Relaxed structures from a DFT study of interstitial C near the interface of SiO2 on 4H-SiC(11-20)

They can include metastable forms and reference structures, such as a clean host or a free molecule. Learned potentials proposed many of the starting structures, and made any amorphous part.

A periodic cell (C161H8O114Si212), relaxed in HSE06:
495
Lattice="10.6618 10.0772 0 -10.6618 10.0772 0 0.455 0.5969 26.1351" pbc="T T T"
C -2.56 12.193 0.543
C 8.103 12.192 0.544
C -4.248 9.521 0.62
C 6.415 9.521 0.623
Si -7.864 10.23 0.633
Si 2.798 10.232 0.637
C -7.836 12.154 0.596
C 2.825 12.155 0.598
Si 4.571 5.19 0.739
C -6.113 7.077 0.667
C 4.55 7.078 0.672
Si -4.32 7.622 0.675
Si 6.342 7.622 0.678
Si -2.547 10.288 0.73
Si 8.116 10.287 0.731
Si 4.571 15.267 0.738
Si 1.024 2.636 0.781
C 0.934 4.532 0.794
C -4.327 4.596 0.838
Si -0.74 5.353 0.804
C -0.611 7.222 0.752
C -9.585 9.513 0.759
C 1.078 9.515 0.761
Si 1.023 12.713 0.779
Si -4.333 12.804 0.786
Si 6.33 12.804 0.786
C 0.933 14.609 0.794
C -4.328 14.674 0.839
Si -0.741 15.43 0.804
C -0.612 17.298 0.752
Si 1.175 7.671 0.903
Si 1.174 17.747 0.901
Si -1.641 2.728 2.15
Si -1.642 12.805 2.149
Si 0.126 0.17 2.233
C -3.39 7.108 2.231
C 7.272 7.107 2.233
Si -1.615 7.771 2.243
C -6.989 9.616 2.204
C 3.673 9.616 2.206
C -1.648 9.658 2.241
C 9.015 9.657 2.242
Si -5.214 10.224 2.169
Si 0.125 10.248 2.233
Si 5.448 10.224 2.171
Si -6.965 12.743 2.195
Si 3.697 12.744 2.195
Si -1.614 17.848 2.244
C 0.119 2.054 2.271
C -1.634 4.619 2.283
C 3.684 4.55 2.255
Si -3.411 5.224 2.324
Si 1.912 5.161 2.301
Si -6.943 7.712 2.257
Si 3.719 7.712 2.26
C -5.202 12.112 2.27
C 0.118 12.131 2.27
C 5.46 12.112 2.27
C 3.684 14.628 2.253
C -1.635 14.696 2.284
Si 1.912 15.238 2.3
Si -3.412 15.301 2.324
C 1.985 7.031 2.384
C 1.984 17.108 2.382
C -4.306 9.615 3.73
C 6.357 9.615 3.732
C -7.869 12.134 3.748
C 2.793 12.135 3.747
C -2.529 12.164 3.728
C 8.133 12.163 3.729
Si 1.012 2.678 3.802
C -4.313 4.57 3.823
C 1.017 4.559 3.828
Si -0.75 5.212 3.816
Si 4.579 5.198 3.791
C -6.048 7.098 3.78
C -0.744 7.113 3.79
C 4.614 7.097 3.782
Si -4.281 7.731 3.771
Si 1.037 7.718 3.831
Si 6.381 7.731 3.773
C -9.634 9.607 3.77
C 1.028 9.608 3.77
Si -7.862 10.242 3.755
Si 2.8 10.243 3.756
Si -2.536 10.271 3.767
Si 8.127 10.271 3.768
Si -4.311 12.757 3.791
Si 1.012 12.755 3.801
Si 6.351 12.757 3.791
C -4.313 14.647 3.824
C 1.017 14.636 3.827
Si -0.75 15.289 3.816
Si 4.579 15.275 3.79
C -0.744 17.19 3.791
Si 1.037 17.795 3.831
Si 0.134 0.166 5.313
C 0.128 2.056 5.332
Si -1.644 2.691 5.297
C -1.642 4.578 5.337
C 3.688 4.571 5.324
Si -3.417 5.206 5.341
Si 1.915 5.201 5.344
C -3.405 7.102 5.313
C 7.257 7.102 5.315
Si -6.96 7.721 5.311
Si -1.636 7.732 5.32
Si 3.702 7.721 5.312
C -6.973 9.611 5.296
C -1.647 9.623 5.303
C 3.69 9.611 5.296
C 9.015 9.623 5.305
Si -5.198 10.242 5.287
Si 0.133 10.243 5.312
Si 5.465 10.242 5.289
C -5.199 12.134 5.321
C 0.128 12.133 5.33
C 5.463 12.134 5.321
Si -6.977 12.758 5.298
Si -1.645 12.768 5.297
Si 3.685 12.758 5.296
C 3.689 14.648 5.323
C -1.642 14.655 5.338
Si -3.417 15.283 5.342
Si 1.915 15.278 5.344
Si -1.635 17.809 5.321
C 1.925 7.096 5.353
C 1.925 17.173 5.353
C -6.073 7.098 6.843
C 4.589 7.097 6.843
Si -4.3 7.725 6.843
Si 6.362 7.725 6.846
C -4.309 9.613 6.831
C 6.354 9.613 6.833
Si -7.862 10.242 6.839
Si -2.534 10.247 6.841
Si 2.8 10.242 6.838
Si 8.129 10.247 6.843
C -7.866 12.136 6.838
C -2.536 12.141 6.839
C 2.796 12.136 6.835
C 8.127 12.141 6.84
Si 1.019 2.683 6.866
C -4.307 4.572 6.868
C 1.025 4.572 6.874
Si -0.749 5.207 6.863
Si 4.581 5.203 6.857
C -0.744 7.103 6.854
Si 1.032 7.725 6.871
C -9.639 9.613 6.852
C 1.022 9.613 6.85
Si -4.312 12.761 6.858
Si 1.019 12.761 6.864
Si 6.35 12.761 6.857
C -4.307 14.65 6.87
C 1.024 14.649 6.874
Si -0.749 15.284 6.865
Si 4.581 15.28 6.856
C -0.744 17.18 6.856
Si 1.032 17.802 6.872
C 0.129 2.062 8.408
Si -1.646 2.686 8.385
C -1.638 4.574 8.391
C 3.692 4.57 8.392
Si -3.413 5.205 8.395
Si 1.918 5.204 8.404
C -3.407 7.1 8.376
C 1.924 7.1 8.398
C 7.255 7.1 8.38
Si -6.964 7.721 8.375
Si -1.634 7.726 8.385
Si 3.699 7.721 8.374
C -6.975 9.61 8.376
C -1.646 9.615 8.377
C 3.687 9.61 8.376
C 9.017 9.615 8.38
Si -5.2 10.242 8.374
Si 0.13 10.246 8.388
Si 5.463 10.242 8.376
C -5.202 12.137 8.395
C 0.127 12.139 8.404
C 5.46 12.136 8.393
Si -6.979 12.759 8.378
Si -1.648 12.764 8.384
Si 3.683 12.759 8.374
C 3.692 14.648 8.39
C -1.639 14.652 8.393
Si -3.413 15.283 8.397
Si 1.918 15.281 8.405
C 1.923 17.177 8.4
Si -1.634 17.803 8.387
Si 0.131 20.323 8.391
C -4.3 4.57 9.929
C 1.032 4.573 9.94
Si -0.742 5.205 9.918
Si 4.587 5.201 9.925
C -6.066 7.093 9.896
C -0.734 7.1 9.914
C 4.596 7.094 9.896
Si -4.292 7.722 9.908
Si 1.035 7.727 9.927
Si 6.37 7.724 9.913
C -9.645 9.618 9.929
C -4.313 9.613 9.91
C 1.015 9.619 9.926
C 6.349 9.613 9.915
Si -7.868 10.239 9.916
Si -2.538 10.243 9.912
Si 2.792 10.24 9.913
Si 8.126 10.243 9.916
C -7.871 12.132 9.909
C -2.542 12.138 9.92
C 2.787 12.132 9.9
C 8.125 12.138 9.924
Si -4.316 12.761 9.937
Si 1.013 12.764 9.948
Si 6.347 12.759 9.935
C -4.3 14.65 9.932
C 1.03 14.651 9.942
Si -0.744 15.282 9.921
Si 4.587 15.277 9.923
C -0.735 17.177 9.919
Si 1.036 17.803 9.931
Si 1.018 2.686 9.951
C -1.625 4.572 11.448
C -3.375 7.093 11.429
C 7.284 7.1 11.44
Si -6.953 7.709 11.425
Si -1.607 7.729 11.449
Si 3.707 7.713 11.421
C -1.651 9.617 11.443
C 3.68 9.601 11.45
C 9.012 9.619 11.449
Si -5.214 10.245 11.446
Si 5.444 10.248 11.448
Si -6.985 12.755 11.437
Si 3.67 12.753 11.428
C 0.124 2.076 11.516
Si -1.651 2.685 11.461
C 3.698 4.561 11.459
Si -3.401 5.199 11.456
Si 1.932 5.208 11.471
C 1.934 7.102 11.454
C -6.98 9.6 11.452
Si 0.121 10.256 11.465
C -5.213 12.14 11.48
C 5.446 12.138 11.475
C 0.108 12.155 11.507
Si -1.663 12.764 11.458
C 3.698 14.634 11.455
C -1.628 14.652 11.452
Si -3.405 15.279 11.461
Si 1.932 15.284 11.474
C 1.934 17.178 11.457
Si -1.607 17.809 11.455
Si 0.127 20.332 11.471
C -6.006 7.027 12.889
C 4.653 7.041 12.889
Si -4.269 7.723 12.938
Si 6.387 7.738 12.948
C -7.898 12.116 12.938
C 2.734 12.108 12.904
C -4.281 4.561 13.007
C 1.08 4.619 13.038
Si -0.711 5.226 12.958
Si 4.599 5.17 12.996
C -0.703 7.108 12.99
Si 1.074 7.745 13.001
C -4.345 9.606 12.963
C 0.999 9.619 12.998
C 6.308 9.627 12.981
Si -7.884 10.23 12.991
Si -2.574 10.216 12.974
Si 2.765 10.23 12.982
Si 8.087 10.223 12.98
C -2.585 12.116 12.991
C 8.088 12.119 12.989
Si -4.34 12.753 13.047
Si 6.333 12.757 13.029
C -4.289 14.639 13.011
C 1.082 14.696 13.043
Si 4.601 15.228 12.997
Si -0.71 15.306 12.962
C -0.703 17.189 12.996
Si 1.08 17.82 13.008
C 1.008 19.698 13.003
Si 1.031 2.721 13.068
Si 1.017 12.798 13.054
Si -1.678 2.726 14.434
Si -6.794 7.673 14.389
Si 3.857 7.684 14.386
Si 3.57 12.669 14.425
Si -1.681 12.807 14.429
C -1.621 4.604 14.465
Si -3.371 5.288 14.481
C -3.392 7.142 14.482
C 2.073 7.215 14.522
C 7.26 7.154 14.499
Si -1.638 7.695 14.511
C -6.937 9.517 14.479
C 3.714 9.523 14.481
C -1.672 9.551 14.454
C 8.991 9.553 14.459
Si -5.194 10.189 14.548
Si 0.034 10.217 14.498
Si 10.701 10.215 14.502
Si -7.058 12.707 14.454
C -1.628 14.688 14.467
Si -3.383 15.369 14.486
C 2.083 17.283 14.527
Si -1.64 17.774 14.518
C 0.067 2.036 14.59
C 3.713 4.538 14.578
Si 1.979 5.34 14.575
Si 5.444 10.222 14.566
C -5.252 12.068 14.583
C 0.062 12.115 14.58
C 5.358 12.117 14.555
C 3.726 14.57 14.579
Si 1.996 15.403 14.589
H -2.168 9.925 15.356
H 8.499 9.932 15.363
H 2.879 12.155 15.623
O -5.898 7.247 15.721
O 4.763 7.257 15.717
H -7.768 12.222 15.657
O -4.226 4.999 15.842
O 0.96 5.06 15.808
O -0.959 6.92 15.834
O -4.439 9.423 15.787
O -7.592 9.479 15.785
O 0.565 9.472 15.849
O 3.062 9.472 15.791
O 6.197 9.468 15.82
O -4.241 15.035 15.837
O 0.961 15.139 15.813
O -0.962 16.999 15.841
O 0.57 19.542 15.849
Si -0.645 5.313 15.898
O 5.474 12.764 15.851
Si -0.644 15.392 15.899
O 0.341 2.432 15.977
Si -4.357 7.792 15.955
Si 6.293 7.827 15.964
Si 1.781 8.411 15.955
O -2.197 12.423 15.951
O 8.464 12.415 15.957
O 0.339 12.516 15.965
C -5.212 12.64 15.999
Si 4.992 14.352 15.977
Si -5.759 14.476 16.042
Si 1.795 18.489 15.953
Si -0.968 2.81 16.932
Si -0.967 12.89 16.927
O -4.909 12.024 16.989
O -1.054 4.428 17.202
O -1.055 14.508 17.202
O 1.646 7.619 17.345
O -3.715 7.476 17.415
O 6.92 7.496 17.425
O 4.365 14.672 17.415
O 1.668 17.712 17.351
O 4.304 4.819 17.473
O -0.964 2.084 18.337
O -0.951 12.162 18.329
Si 1.705 7.807 18.946
Si -3.5 8.112 18.903
Si 7.132 8.128 18.916
Si 1.698 17.922 18.95
O -2.07 8.882 18.97
O 8.569 8.882 18.982
Si -6.151 14.446 19.008
Si 4.538 14.384 18.985
O -4.817 9.015 19.142
O 5.826 9.057 19.144
O 3.272 8.083 19.215
O -7.411 8.152 19.251
O 0.599 8.922 19.344
O 3.987 12.927 19.319
O -6.819 13.025 19.279
O 0.574 19.024 19.327
O -4.585 14.402 19.361
O 6.094 14.44 19.383
O -6.825 10.54 19.611
O 3.727 10.468 19.633
O 1.391 6.49 19.845
O 3.713 15.453 19.842
O 1.378 16.601 19.837
Si -1.352 2.139 19.901
Si 4.383 9.042 19.863
Si -6.253 9.081 19.864
Si -1.341 12.216 19.892
O 3.777 5.422 19.963
Si -0.85 9.227 19.998
Si -0.869 19.307 20.003
O -3.439 7.072 20.13
O 7.16 7.091 20.143
O -2.886 12.573 20.113
O 7.763 12.581 20.115
Si -7.364 11.88 20.245
O 1.693 1.943 20.292
Si 3.303 11.846 20.269
O 1.714 12.087 20.27
O -0.992 10.761 20.445
O 9.635 10.758 20.459
Si -3.793 13.79 20.631
O -0.489 3.213 20.735
O -0.489 13.302 20.725
Si 6.866 13.798 20.652
Si 2.453 5.735 20.821
Si 2.452 15.822 20.775
Si 0.991 2.978 21.316
Si 0.991 13.089 21.309
O -2.943 14.968 21.316
O 1.759 4.397 21.378
O -2.935 4.88 21.352
O -0.946 8.444 21.398
O -6.085 8.699 21.425
O 4.562 8.655 21.419
O 1.746 14.512 21.381
O -0.948 18.512 21.397
Si -3.485 6.373 21.584
Si -3.512 16.446 21.589
O -6.938 11.926 21.801
O 3.723 11.876 21.824
O -4.822 13.317 21.756
O 5.819 13.316 21.758
O 3.02 16.718 22.002
O -5.007 6.407 22.143
O 2.978 6.637 22.067
O 5.638 6.382 22.176
Si -6.26 7.405 22.377
Si 4.384 7.382 22.4
O -2.554 7.026 22.729
Si -5.653 12.31 22.677
Si 5.007 12.297 22.686
O -2.567 17.1 22.723
O 1.007 2.325 22.805
Si -1.678 8.376 22.827
O 1.014 12.422 22.791
Si -1.682 18.444 22.826
O -4.77 11.02 23.017
O 5.905 11.016 23.019
O -2.679 9.593 23.155
O 7.988 9.59 23.156
O -6.269 7.897 23.913
O 4.401 7.906 23.923
Si -3.476 10.752 23.947
O -0.535 8.294 23.977
Si 7.195 10.748 23.951
O -2.585 12.107 23.963
O 8.085 12.105 23.964
O -6.119 13.008 24.045
O -0.54 18.361 23.978
O -0.62 3.778 24.083
O 4.54 12.998 24.05
O -0.623 13.853 24.08
Si 0.859 3.143 24.186
Si 0.86 13.226 24.181
O 2.224 4.027 24.368
O 2.226 14.108 24.368
O -3.067 4.558 24.468
O -3.068 14.637 24.467
Si -2.014 3.305 24.779
Si -2.016 13.382 24.778
Si 3.642 3.671 25.14
Si 3.641 13.748 25.141
Si -6.704 8.348 25.389
Si 3.959 8.352 25.396
Si -0.36 8.98 25.421
O -4.182 10.475 25.407
O 6.484 10.475 25.409
Si -0.362 19.053 25.42
Si -2.892 5.789 25.534
O -3.214 7.408 25.487
O 7.448 7.408 25.489
O -6.793 9.984 25.499
O 3.871 9.988 25.504
O -1.512 10.111 25.549
O 9.147 10.108 25.549
Si -2.893 15.867 25.535
O 4.317 5.096 25.558
O 0.966 9.953 25.555
O 0.769 12.531 25.645
O 4.32 15.171 25.557
O 0.963 20.028 25.553
O 0.767 2.452 25.651
O -1.285 5.646 25.708
O 2.473 7.745 25.722
O -1.286 15.722 25.708
O 2.472 17.819 25.72
H -4.649 12.967 25.755
H 6.014 12.966 25.755
H 1.914 5.528 26.059
H 1.913 15.606 26.059
